Relaxed structures from a DFT study of interstitial F at the 30° Shockley partial in Ge (Fd-3m)

They can include metastable forms and reference structures, such as a clean host or a free molecule. Learned potentials proposed many of the starting structures, and made any amorphous part.

The defect in the dipole's cell (FGe576, charge +1), relaxed in r2SCAN:
577
Lattice="21.4749 -19.7064 0.976 20.3655 19.7064 -0.8394 0 0 16.0607" pbc="T T T"
Ge 12.521 9.417 -0.332
Ge 28.772 10.257 -0.284
Ge 17.227 6.143 -0.162
Ge 26.492 6.968 -0.198
Ge 26.472 9.417 -0.202
Ge 14.86 10.227 -0.208
Ge 14.896 12.696 -0.174
Ge 21.939 2.862 -0.06
Ge 17.278 3.685 -0.097
Ge 24.241 3.69 -0.091
Ge 24.188 6.143 -0.142
Ge 19.547 6.958 -0.136
Ge 19.529 9.416 -0.146
Ge 21.848 10.235 -0.145
Ge 21.857 12.693 -0.111
Ge 17.232 13.515 -0.114
Ge 24.171 13.515 -0.142
Ge 24.207 15.972 -0.073
Ge 17.292 15.977 -0.032
Ge 19.63 16.81 -0.017
Ge 15.198 0.404 0.07
Ge 22.039 0.407 0.054
Ge 12.933 -0.43 0.152
Ge 12.969 -2.9 0.285
Ge 26.877 -2.847 0.272
Ge 29.317 -6.955 0.435
Ge 10.748 -6.3 0.459
Ge 10.74 -3.894 0.459
Ge 8.411 -7.019 0.583
Ge 31.69 -6.2 0.57
Ge 6.143 -2.894 0.702
Ge 6.203 -0.409 0.878
Ge 31.935 -3.781 0.965
Ge 34.21 -2.844 1.002
Ge 3.947 0.429 0.978
Ge 41.295 -0.424 1.114
Ge 39.011 0.419 1.178
Ge 4.232 2.887 1.204
Ge 6.602 3.686 1.283
Ge 34.285 -0.375 1.376
Ge 6.647 6.152 1.369
Ge 34.567 3.771 1.497
Ge 34.585 6.211 1.538
Ge 8.997 6.934 1.581
Ge 32.263 3 1.707
Ge 13.714 6.133 1.749
Ge 29.958 7.013 1.664
Ge 29.944 9.452 1.691
Ge 11.361 10.229 1.665
Ge 9.599 -0.653 1.793
Ge 11.434 2.809 1.753
Ge 13.754 3.668 1.83
Ge 27.71 3.7 1.841
Ge 27.668 6.156 1.793
Ge 16.043 6.954 1.83
Ge 16.035 9.417 1.815
Ge 25.314 10.231 1.816
Ge 25.315 12.68 1.845
Ge 18.457 2.862 1.935
Ge 25.415 2.871 1.914
Ge 20.768 3.682 1.936
Ge 20.713 6.138 1.881
Ge 23.025 6.958 1.867
Ge 23.004 9.411 1.858
Ge 18.363 10.235 1.859
Ge 18.384 12.696 1.897
Ge 20.708 13.519 1.908
Ge 23.246 -0.416 2.049
Ge 30.116 -0.395 1.989
Ge 25.544 0.415 2.006
Ge 20.758 15.977 1.985
Ge 23.079 16.809 1.959
Ge 16.284 -0.42 2.131
Ge 11.748 0.383 2.131
Ge 18.583 0.408 2.086
Ge 18.764 -16.814 2.194
Ge 21.088 -15.985 2.173
Ge 21.137 -13.527 2.247
Ge 21.062 -3.691 2.203
Ge 16.418 -2.876 2.222
Ge 23.373 -2.87 2.206
Ge 16.527 -12.685 2.306
Ge 23.464 -12.71 2.264
Ge 16.524 -10.236 2.331
Ge 23.478 -10.249 2.295
Ge 18.836 -9.419 2.291
Ge 25.808 -9.438 2.344
Ge 18.81 -6.965 2.277
Ge 25.791 -6.974 2.323
Ge 14.172 -6.164 2.345
Ge 21.123 -6.147 2.266
Ge 14.126 -3.71 2.29
Ge 28.078 -3.697 2.319
Ge 28.122 -6.159 2.415
Ge 9.581 -3.009 2.432
Ge 32.255 0.644 2.36
Ge 30.495 -10.286 2.516
Ge 11.896 -9.458 2.454
Ge 11.881 -7.02 2.479
Ge 30.382 -2.808 2.521
Ge 32.877 -7 2.628
Ge 7.256 -6.215 2.61
Ge 7.277 -3.777 2.656
Ge 35.223 -6.186 2.812
Ge 7.578 0.375 2.802
Ge 35.351 -3.726 2.969
Ge 37.683 -2.896 2.994
Ge 2.832 -0.425 2.979
Ge 0.548 0.418 3.042
Ge 37.909 -0.432 3.189
Ge 35.655 0.41 3.29
Ge 7.8 2.822 3.272
Ge 35.705 2.894 3.452
Ge 10.177 6.076 3.627
Ge 33.429 7.014 3.564
Ge 10.172 3.58 3.686
Ge 31.1 3.886 3.68
Ge 31.093 6.293 3.683
Ge 12.516 6.921 3.735
Ge 12.529 9.401 3.701
Ge 28.788 10.24 3.729
Ge 28.871 2.891 3.845
Ge 26.504 6.97 3.81
Ge 26.479 9.421 3.809
Ge 14.863 10.225 3.817
Ge 14.948 2.853 3.883
Ge 17.27 3.678 3.92
Ge 24.249 3.687 3.92
Ge 17.219 6.137 3.855
Ge 24.199 6.143 3.869
Ge 19.541 6.956 3.88
Ge 19.528 9.414 3.868
Ge 21.847 10.236 3.869
Ge 14.894 12.694 3.859
Ge 21.864 12.695 3.902
Ge 17.231 13.512 3.914
Ge 24.18 13.519 3.87
Ge 24.227 15.976 3.937
Ge 28.905 0.416 3.965
Ge 21.947 2.864 3.952
Ge 17.312 15.971 4.021
Ge 19.636 16.808 4.022
Ge 19.79 -0.414 4.082
Ge 26.638 -0.413 4.06
Ge 15.071 0.401 4.118
Ge 22.087 0.409 4.054
Ge 22.219 -16.816 4.173
Ge 17.641 -15.975 4.229
Ge 24.56 -15.988 4.196
Ge 17.59 -3.696 4.229
Ge 24.551 -3.698 4.238
Ge 19.891 -2.869 4.198
Ge 12.764 -0.455 4.23
Ge 17.672 -13.519 4.294
Ge 24.618 -13.527 4.275
Ge 19.988 -12.701 4.265
Ge 26.959 -12.718 4.342
Ge 19.992 -10.243 4.295
Ge 15.367 -9.421 4.348
Ge 22.312 -9.427 4.299
Ge 15.344 -6.971 4.34
Ge 22.288 -6.969 4.283
Ge 24.609 -6.156 4.312
Ge 17.649 -6.149 4.285
Ge 12.969 -2.902 4.306
Ge 26.865 -2.861 4.277
Ge 13.067 -10.261 4.43
Ge 26.984 -10.249 4.367
Ge 29.336 -6.958 4.448
Ge 29.326 -9.441 4.493
Ge 10.7 -6.171 4.483
Ge 10.681 -3.709 4.49
Ge 31.713 -3.619 4.542
Ge 8.407 -7.019 4.599
Ge 31.678 -6.114 4.564
Ge 6.186 -2.923 4.709
Ge 6.399 -0.457 4.824
Ge 34.105 -2.855 4.912
Ge 4.098 0.408 4.943
Ge 32.316 0.637 4.922
Ge 41.237 -0.424 5.18
Ge 4.254 2.877 5.208
Ge 34.457 -0.416 5.264
Ge 38.954 0.42 5.257
Ge 6.616 3.677 5.278
Ge 6.657 6.147 5.373
Ge 34.587 3.781 5.478
Ge 34.592 6.218 5.547
Ge 32.292 2.993 5.589
Ge 9.003 6.933 5.592
Ge 29.952 7.022 5.728
Ge 29.942 9.458 5.732
Ge 11.35 10.258 5.668
Ge 11.403 2.79 5.784
Ge 27.7 3.709 5.846
Ge 13.706 6.115 5.774
Ge 27.66 6.163 5.814
Ge 16.037 6.943 5.85
Ge 16.036 9.407 5.833
Ge 25.311 10.231 5.826
Ge 30.263 -0.365 5.9
Ge 18.46 2.863 5.946
Ge 25.409 2.872 5.936
Ge 13.738 3.645 5.854
Ge 20.769 3.684 5.946
Ge 20.715 6.139 5.891
Ge 23.026 6.958 5.875
Ge 23.002 9.411 5.87
Ge 18.365 10.226 5.877
Ge 18.391 12.687 5.913
Ge 25.309 12.678 5.864
Ge 20.715 13.515 5.922
Ge 20.779 15.973 6.004
Ge 23.099 16.809 5.973
Ge 16.32 -0.421 6.095
Ge 23.219 -0.417 6.095
Ge 18.608 0.409 6.065
Ge 25.508 0.416 6.063
Ge 18.758 -16.813 6.222
Ge 21.083 -15.982 6.198
Ge 21.057 -3.692 6.22
Ge 16.421 -2.877 6.226
Ge 23.365 -2.87 6.219
Ge 21.134 -13.523 6.267
Ge 16.532 -12.681 6.315
Ge 23.46 -12.702 6.282
Ge 16.525 -10.232 6.346
Ge 23.479 -10.241 6.311
Ge 18.836 -9.417 6.308
Ge 18.808 -6.964 6.297
Ge 25.802 -6.962 6.334
Ge 21.119 -6.147 6.283
Ge 14.131 -3.713 6.309
Ge 28.099 -3.665 6.318
Ge 11.573 0.355 6.255
Ge 11.896 -9.461 6.441
Ge 25.811 -9.428 6.36
Ge 11.886 -7.025 6.441
Ge 14.177 -6.166 6.352
Ge 28.134 -6.136 6.415
Ge 30.43 -2.795 6.417
Ge 30.496 -10.287 6.529
Ge 32.849 -6.962 6.612
Ge 7.249 -6.22 6.631
Ge 9.549 -2.998 6.582
Ge 7.254 -3.785 6.705
Ge 35.192 -6.164 6.825
Ge 35.241 -3.694 6.937
Ge 2.902 -0.423 6.94
Ge 7.391 0.412 6.927
Ge 37.6 -2.886 6.992
Ge 0.618 0.419 7.016
Ge 37.75 -0.415 7.246
Ge 9.528 -0.647 7.257
Ge 7.764 2.845 7.306
Ge 35.45 0.453 7.363
Ge 35.658 2.92 7.473
Ge 10.168 6.081 7.645
Ge 33.433 7.017 7.577
Ge 10.154 3.587 7.708
Ge 31.153 3.712 7.674
Ge 31.138 6.173 7.687
Ge 12.508 6.931 7.747
Ge 12.52 9.414 7.702
Ge 28.771 10.259 7.744
Ge 26.486 6.978 7.819
Ge 26.47 9.424 7.822
Ge 14.858 10.23 7.825
Ge 29.06 0.46 7.912
Ge 14.965 2.85 7.897
Ge 28.863 2.908 7.85
Ge 17.279 3.683 7.935
Ge 24.236 3.692 7.932
Ge 17.228 6.141 7.871
Ge 24.185 6.146 7.884
Ge 19.549 6.956 7.896
Ge 19.532 9.414 7.887
Ge 21.85 10.234 7.886
Ge 14.888 12.701 7.855
Ge 21.859 12.691 7.922
Ge 17.227 13.515 7.917
Ge 24.173 13.514 7.89
Ge 26.756 -0.404 8.04
Ge 21.935 2.864 7.966
Ge 17.286 15.976 8.004
Ge 24.213 15.97 7.963
Ge 19.626 16.809 8.02
Ge 19.737 -0.416 8.107
Ge 15.198 0.402 8.101
Ge 22.032 0.409 8.076
Ge 22.237 -16.815 8.183
Ge 17.617 -15.979 8.248
Ge 24.575 -15.989 8.201
Ge 17.577 -3.693 8.244
Ge 24.553 -3.689 8.244
Ge 19.876 -2.87 8.211
Ge 12.934 -0.43 8.182
Ge 17.661 -13.521 8.311
Ge 24.626 -13.528 8.283
Ge 19.98 -12.702 8.283
Ge 19.992 -10.244 8.311
Ge 22.312 -9.426 8.314
Ge 22.293 -6.967 8.296
Ge 17.637 -6.148 8.302
Ge 24.614 -6.149 8.322
Ge 12.969 -2.9 8.315
Ge 26.872 -2.856 8.273
Ge 26.966 -12.725 8.351
Ge 26.986 -10.253 8.378
Ge 13.05 -10.242 8.446
Ge 15.361 -9.426 8.364
Ge 15.332 -6.976 8.358
Ge 29.324 -9.438 8.503
Ge 29.328 -6.952 8.453
Ge 10.748 -6.3 8.489
Ge 10.741 -3.894 8.489
Ge 31.677 -3.596 8.475
Ge 8.411 -7.018 8.612
Ge 31.663 -6.095 8.566
Ge 6.147 -2.894 8.736
Ge 34.043 -2.83 8.931
Ge 6.204 -0.409 8.911
Ge 3.949 0.429 9.011
Ge 41.295 -0.425 9.148
Ge 39.01 0.419 9.211
Ge 4.233 2.887 9.235
Ge 6.602 3.686 9.313
Ge 34.268 -0.38 9.379
Ge 6.647 6.153 9.399
Ge 34.565 3.776 9.522
Ge 34.585 6.214 9.567
Ge 8.997 6.936 9.611
Ge 32.257 3.018 9.729
Ge 29.956 7.022 9.691
Ge 29.944 9.459 9.72
Ge 11.348 10.261 9.676
Ge 9.6 -0.653 9.824
Ge 11.435 2.809 9.784
Ge 27.687 3.742 9.846
Ge 13.715 6.133 9.781
Ge 27.657 6.186 9.812
Ge 16.035 9.419 9.845
Ge 25.316 10.229 9.846
Ge 25.407 2.878 9.938
Ge 13.755 3.668 9.863
Ge 20.714 6.137 9.912
Ge 16.043 6.955 9.861
Ge 23.026 6.957 9.897
Ge 23.006 9.411 9.889
Ge 18.363 10.235 9.89
Ge 18.381 12.697 9.926
Ge 25.317 12.678 9.876
Ge 20.707 13.518 9.939
Ge 30.086 -0.365 10.005
Ge 25.527 0.421 10.016
Ge 18.458 2.861 9.966
Ge 20.769 3.681 9.966
Ge 20.756 15.976 10.018
Ge 23.078 16.808 9.992
Ge 23.233 -0.413 10.072
Ge 18.583 0.407 10.116
Ge 18.765 -16.814 10.226
Ge 21.088 -15.985 10.204
Ge 21.048 -3.692 10.227
Ge 23.353 -2.867 10.217
Ge 16.285 -0.421 10.162
Ge 11.749 0.382 10.163
Ge 21.137 -13.526 10.278
Ge 16.527 -12.683 10.335
Ge 23.464 -12.709 10.294
Ge 23.477 -10.248 10.324
Ge 18.835 -9.418 10.321
Ge 18.809 -6.965 10.307
Ge 25.79 -6.971 10.347
Ge 21.121 -6.147 10.294
Ge 14.127 -3.71 10.321
Ge 28.063 -3.682 10.32
Ge 16.419 -2.876 10.253
Ge 16.524 -10.234 10.361
Ge 25.807 -9.435 10.372
Ge 14.173 -6.163 10.375
Ge 28.117 -6.148 10.424
Ge 30.377 -2.803 10.358
Ge 32.241 0.661 10.354
Ge 30.493 -10.284 10.54
Ge 11.897 -9.455 10.484
Ge 11.882 -7.018 10.509
Ge 9.585 -3.009 10.464
Ge 32.849 -6.959 10.608
Ge 7.258 -6.216 10.642
Ge 7.281 -3.778 10.688
Ge 35.194 -6.167 10.827
Ge 7.58 0.375 10.834
Ge 35.236 -3.7 10.926
Ge 37.608 -2.895 10.994
Ge 2.832 -0.426 11.011
Ge 0.548 0.417 11.074
Ge 37.89 -0.436 11.212
Ge 35.632 0.403 11.31
Ge 7.801 2.823 11.303
Ge 35.696 2.89 11.477
Ge 33.431 7.019 11.594
Ge 10.173 3.582 11.717
Ge 31.098 3.904 11.702
Ge 10.177 6.078 11.655
Ge 31.092 6.307 11.711
Ge 12.52 9.419 11.714
Ge 28.844 2.965 11.844
Ge 12.512 6.934 11.759
Ge 26.504 6.973 11.844
Ge 26.479 9.423 11.843
Ge 14.856 10.236 11.84
Ge 28.79 10.24 11.761
Ge 28.84 0.518 11.916
Ge 14.95 2.852 11.914
Ge 24.248 3.69 11.95
Ge 17.22 6.137 11.885
Ge 24.199 6.144 11.901
Ge 19.542 6.955 11.911
Ge 19.529 9.414 11.898
Ge 21.848 10.235 11.9
Ge 14.882 12.708 11.869
Ge 21.864 12.694 11.932
Ge 17.221 13.517 11.937
Ge 24.182 13.516 11.901
Ge 21.947 2.864 11.983
Ge 17.272 3.677 11.952
Ge 17.269 15.978 12.025
Ge 24.229 15.974 11.967
Ge 19.608 16.809 12.041
Ge 19.789 -0.414 12.113
Ge 26.611 -0.395 12.075
Ge 22.086 0.41 12.084
Ge 22.219 -16.817 12.204
Ge 24.559 -15.988 12.227
Ge 24.513 -3.698 12.247
Ge 19.893 -2.869 12.23
Ge 15.073 0.4 12.15
Ge 17.634 -15.978 12.257
Ge 17.67 -13.521 12.323
Ge 24.617 -13.527 12.305
Ge 19.986 -12.702 12.295
Ge 19.99 -10.243 12.325
Ge 22.31 -9.428 12.328
Ge 22.286 -6.97 12.313
Ge 24.607 -6.155 12.337
Ge 17.65 -6.148 12.316
Ge 17.591 -3.695 12.261
Ge 12.971 -2.902 12.338
Ge 26.812 -2.851 12.255
Ge 12.766 -0.456 12.261
Ge 26.958 -12.719 12.371
Ge 26.981 -10.249 12.394
Ge 15.368 -9.418 12.379
Ge 15.345 -6.969 12.371
Ge 31.71 -3.622 12.38
Ge 13.069 -10.258 12.46
Ge 29.322 -9.442 12.517
Ge 29.323 -6.958 12.457
Ge 10.701 -6.171 12.514
Ge 10.684 -3.709 12.522
Ge 8.408 -7.02 12.631
Ge 31.659 -6.11 12.567
Ge 6.188 -2.924 12.739
Ge 34.071 -2.841 12.934
Ge 6.4 -0.458 12.855
Ge 32.305 0.66 12.907
Ge 4.099 0.408 12.973
Ge 41.228 -0.425 13.207
Ge 4.255 2.877 13.238
Ge 34.43 -0.411 13.293
Ge 38.942 0.417 13.28
Ge 6.617 3.678 13.308
Ge 6.657 6.148 13.403
Ge 34.584 3.782 13.504
Ge 32.287 3.002 13.61
Ge 34.592 6.218 13.576
Ge 9.003 6.935 13.621
Ge 11.346 10.265 13.69
Ge 30.176 -0.218 13.822
Ge 11.403 2.791 13.813
Ge 13.704 6.121 13.799
Ge 29.954 7.021 13.762
Ge 29.944 9.458 13.765
Ge 30.141 -2.641 13.905
Ge 13.737 3.649 13.882
Ge 27.7 3.713 13.885
Ge 20.716 6.138 13.923
Ge 27.66 6.166 13.852
Ge 16.036 6.947 13.876
Ge 23.028 6.957 13.908
Ge 16.033 9.412 13.856
Ge 23.003 9.41 13.902
Ge 18.363 10.23 13.903
Ge 25.313 10.227 13.862
Ge 18.386 12.691 13.936
Ge 25.31 12.676 13.897
Ge 20.712 13.516 13.948
Ge 18.462 2.863 13.978
Ge 25.408 2.877 13.968
Ge 20.772 3.683 13.979
Ge 20.767 15.975 14.021
Ge 23.091 16.809 13.996
Ge 16.323 -0.422 14.127
Ge 23.216 -0.416 14.128
Ge 18.611 0.409 14.099
Ge 25.502 0.421 14.092
Ge 18.752 -16.815 14.249
Ge 21.078 -15.984 14.227
Ge 21.131 -13.525 14.297
Ge 16.532 -12.68 14.345
Ge 23.458 -12.704 14.313
Ge 23.476 -10.244 14.341
Ge 18.837 -9.417 14.339
Ge 18.808 -6.964 14.328
Ge 21.121 -6.147 14.314
Ge 14.134 -3.713 14.342
Ge 21.059 -3.692 14.253
Ge 27.971 -3.689 14.314
Ge 16.424 -2.877 14.26
Ge 23.368 -2.87 14.254
Ge 11.573 0.356 14.285
Ge 16.526 -10.232 14.376
Ge 25.808 -9.433 14.39
Ge 25.795 -6.968 14.366
Ge 14.178 -6.166 14.384
Ge 28.132 -6.154 14.436
Ge 11.897 -9.461 14.472
Ge 11.886 -7.025 14.472
Ge 30.494 -10.284 14.554
Ge 32.858 -6.95 14.618
Ge 9.549 -2.999 14.612
Ge 7.249 -6.221 14.663
Ge 7.255 -3.785 14.735
Ge 35.2 -6.167 14.855
Ge 35.226 -3.7 14.959
Ge 37.588 -2.883 15.019
Ge 2.9 -0.423 14.966
Ge 0.615 0.418 15.041
Ge 7.391 0.413 14.957
Ge 9.528 -0.647 15.287
Ge 37.742 -0.413 15.274
Ge 7.764 2.846 15.336
Ge 35.438 0.447 15.394
F 31.307 -2.771 15.48
Ge 35.65 2.917 15.504
Ge 33.433 7.014 15.609
Ge 10.154 3.589 15.738
Ge 31.16 3.7 15.709
Ge 10.168 6.083 15.675
Ge 31.14 6.165 15.72
Ge 12.507 6.934 15.774
Ge 14.964 2.852 15.925
Ge 28.873 2.891 15.885
Ge 29.06 0.435 15.954
Ge 19.742 -0.417 16.141
Ge 26.75 -0.401 16.072
Ge 22.235 -16.816 16.211
Ge 24.573 -15.989 16.23
Ge 19.884 -2.871 16.248
Ge 17.612 -15.983 16.277
Ge 17.659 -13.523 16.341
Ge 24.625 -13.528 16.313
Ge 19.979 -12.704 16.313
Ge 19.991 -10.245 16.342
Ge 22.312 -9.427 16.346
Ge 22.293 -6.967 16.328
Ge 17.638 -6.149 16.334
Ge 17.582 -3.693 16.278
Ge 24.559 -3.692 16.283
Ge 26.966 -12.726 16.381
Ge 26.984 -10.254 16.41
Ge 15.361 -9.427 16.395
Ge 15.332 -6.977 16.389
Ge 24.617 -6.152 16.357
Ge 13.05 -10.245 16.477
Ge 29.325 -9.442 16.533
